Relaxed structures: Zr3IrGa5

One point defect at a time was put into Zr3IrGa5: Ga vacancy (12-fold site); Zr vacancy; Ir-on-Zr antisite. The perfect cell has 27 atoms. Its lattice was held, and the atoms relaxed.

Zr3IrGa5 (P31m), relaxed in r2SCAN:
{"group": "P31m", "cell": {"a": 6.671, "c": 4.045}, "sites": [["Ga", "2b", "1/3", "2/3", 0.4999], ["Ga", "3c", 0, 0.2464, 0.5002], ["Ir", "1a", 0, 0, 0.0002], ["Zr", "3c", 0, 0.5904, 0.9998]]}

Zr3IrGa5 (P31m), relaxed in PBEsol:
{"group": "P31m", "cell": {"a": 6.635, "c": 4.01}, "sites": [["Ga", "2b", "1/3", "2/3", 0.4999], ["Ga", "3c", 0, 0.2473, 0.5002], ["Ir", "1a", 0, 0, 0.0003], ["Zr", "3c", 0, 0.5895, 0.9998]]}

A neutral Ga vacancy (12-fold site) in Zr3IrGa5 (P31m), 27-atom cell, relaxed in r2SCAN:
26
Lattice="3.3357 -5.7776 -4.0452 -6.6714 0 -4.0452 3.3357 5.7776 -4.0452" pbc="T T T"
Ir 0.049 0 -12.076
Ga -1.633 0 -10.124
Zr -1.362 -2.371 -8.063
Ir -0.007 0 -8.094
Zr 2.747 0 -8.101
Zr -1.362 2.371 -8.063
Ga 0.11 -3.956 -6.071
Ga -3.398 -1.913 -6.06
Ga 3.335 -1.943 -6.069
Ga 0.811 -1.465 -6.095
Ga -1.667 0 -6.06
Ga 0.811 1.465 -6.095
Ga -3.398 1.913 -6.06
Ga 3.335 1.943 -6.069
Ga 0.11 3.956 -6.071
Ga -2.473 -4.321 -6.044
Ga -2.473 4.321 -6.044
Zr -1.341 -2.34 -4.091
Ir 0.032 0 -4.103
Zr 2.696 0 -4.056
Zr -1.341 2.34 -4.091
Zr 2 -3.435 -4.027
Zr -3.924 0 -4.018
Zr 2 3.435 -4.027
Ga 0.66 -1.352 -2.022
Ga 0.66 1.352 -2.022

A neutral Ga vacancy (12-fold site) in Zr3IrGa5 (P31m), 27-atom cell, relaxed in PBEsol:
26
Lattice="3.3176 -5.7463 -4.0097 -6.6352 0 -4.0097 3.3176 5.7463 -4.0097" pbc="T T T"
Ir 0.033 0 -11.973
Ga -1.631 0 -10.025
Zr -1.355 -2.364 -7.99
Ir -0.004 0 -8.02
Zr 2.734 0 -8.015
Zr -1.355 2.364 -7.99
Ga -2.448 -4.3 -5.995
Ga 0.138 -3.968 -6.024
Ga -3.38 -1.907 -6.009
Ga 3.315 -1.929 -6.009
Ga 0.803 -1.468 -6.038
Ga -1.665 0 -6.012
Ga 0.803 1.468 -6.038
Ga -3.38 1.907 -6.009
Ga 3.315 1.929 -6.009
Ga 0.138 3.968 -6.024
Ga -2.448 4.3 -5.995
Zr -1.329 -2.345 -4.065
Ir 0.017 0 -4.063
Zr -1.329 2.345 -4.065
Zr 1.981 -3.411 -3.985
Zr -3.914 0 -4.004
Zr 2.675 0 -4.017
Zr 1.981 3.411 -3.985
Ga 0.656 -1.356 -2.004
Ga 0.656 1.356 -2.004

A neutral Zr vacancy in Zr3IrGa5 (P31m), 27-atom cell, relaxed in r2SCAN:
26
Lattice="3.3357 -5.7776 -4.0452 -6.6714 0 -4.0452 3.3357 5.7776 -4.0452" pbc="T T T"
Ga -1.637 0 -10.074
Zr -1.372 -2.397 -8.054
Ir 0.031 0 -8.102
Zr 2.753 0 -8.056
Ir 6.546 0 -8.081
Zr -1.372 2.397 -8.054
Ga -2.521 -4.356 -6.127
Ga -0.004 -3.906 -6.138
Ga 3.339 -1.948 -6.078
Ga 0.822 -1.433 -6.071
Ga -1.637 0 -6.057
Ga 0.822 1.433 -6.071
Ga 3.339 1.948 -6.078
Ga -0.004 3.906 -6.138
Ga -2.521 4.356 -6.127
Ga -3.352 -1.877 -5.989
Ga -3.352 1.877 -5.989
Zr 1.967 -3.396 -4.05
Zr -1.346 -2.359 -4.073
Zr 2.766 0 -4.082
Zr -1.346 2.359 -4.073
Zr 1.967 3.396 -4.05
Ir 0.04 0 -4.044
Ga -1.654 0 -2.079
Ga 0.829 -1.39 -1.956
Ga 0.829 1.39 -1.956

A neutral Zr vacancy in Zr3IrGa5 (P31m), 27-atom cell, relaxed in PBEsol:
26
Lattice="3.3176 -5.7463 -4.0097 -6.6352 0 -4.0097 3.3176 5.7463 -4.0097" pbc="T T T"
Ga -1.635 0 -9.99
Zr -1.372 -2.375 -7.981
Ir 0.028 0 -8.029
Zr 2.741 0 -7.99
Ir 6.529 0 -8.009
Zr -1.372 2.375 -7.981
Ga -2.512 -4.321 -6.066
Ga -0.005 -3.894 -6.094
Ga -0.005 3.894 -6.094
Ga -2.512 4.321 -6.066
Ga 3.322 -1.935 -6.024
Ga 0.821 -1.434 -6.02
Ga -1.629 0 -6.002
Ga 0.821 1.434 -6.02
Ga 3.322 1.935 -6.024
Ga -3.339 -1.861 -5.927
Ga -3.339 1.861 -5.927
Zr 1.955 -3.374 -4.016
Zr -1.332 -2.357 -4.038
Ir 0.044 0 -4.011
Zr 2.755 0 -4.042
Zr -1.332 2.357 -4.038
Zr 1.955 3.374 -4.016
Ga -1.642 0 -2.06
Ga 0.821 -1.392 -1.944
Ga 0.821 1.392 -1.944

A neutral Ir-on-Zr antisite in Zr3IrGa5 (P31m), 27-atom cell, relaxed in r2SCAN:
27
Lattice="3.3357 -5.7776 -4.0452 -6.6714 0 -4.0452 3.3357 5.7776 -4.0452" pbc="T T T"
Ga -1.619 0 -10.158
Ga 0.753 -1.486 -10.077
Ga 0.753 1.486 -10.077
Ir -0.032 0 -8.114
Zr -1.439 -2.432 -8.023
Zr 2.686 0 -8.015
Zr -1.439 2.432 -8.023
Ga -0.029 -3.959 -6.104
Ga 3.318 -1.932 -6.096
Ga 0.78 -1.461 -6.091
Ga -1.647 0 -6.105
Ga 0.78 1.461 -6.091
Ga 3.318 1.932 -6.096
Ga -0.029 3.959 -6.104
Ga -3.43 -1.823 -5.994
Ga -3.43 1.823 -5.994
Zr 1.983 -3.442 -4.065
Zr -1.398 -2.384 -4.089
Ir 0.018 0 -4.07
Zr 2.716 0 -4.131
Zr -1.398 2.384 -4.089
Zr 1.983 3.442 -4.065
Ir -6.467 0 -4.01
Ir -3.317 0 -4.024
Ga 0.752 -1.44 -2.039
Ga -1.587 0 -1.958
Ga 0.752 1.44 -2.039

A neutral Ir-on-Zr antisite in Zr3IrGa5 (P31m), 27-atom cell, relaxed in PBEsol:
27
Lattice="3.3176 -5.7463 -4.0097 -6.6352 0 -4.0097 3.3176 5.7463 -4.0097" pbc="T T T"
Ga 0.753 -1.481 -9.984
Ga 0.753 1.481 -9.984
Zr -1.433 -2.429 -7.959
Ir -0.038 0 -8.04
Zr 2.676 0 -7.953
Zr -1.433 2.429 -7.959
Ga 5.024 0 -6.071
Ga -0.028 -3.937 -6.047
Ga 3.302 -1.919 -6.042
Ga 0.781 -1.457 -6.038
Ga -1.644 0 -6.042
Ga 0.781 1.457 -6.038
Ga 3.302 1.919 -6.042
Ga -0.028 3.937 -6.047
Ga -3.405 -1.816 -5.946
Ga -3.405 1.816 -5.946
Zr 2.717 0 -4.087
Zr 1.968 -3.417 -4.027
Zr -1.388 -2.374 -4.05
Ir -6.409 0 -3.979
Ir -3.372 0 -3.985
Ir 0.013 0 -4.034
Zr -1.388 2.374 -4.05
Zr 1.968 3.417 -4.027
Ga 0.757 -1.436 -2.027
Ga 0.757 1.436 -2.027
Ga -1.581 0 -1.936
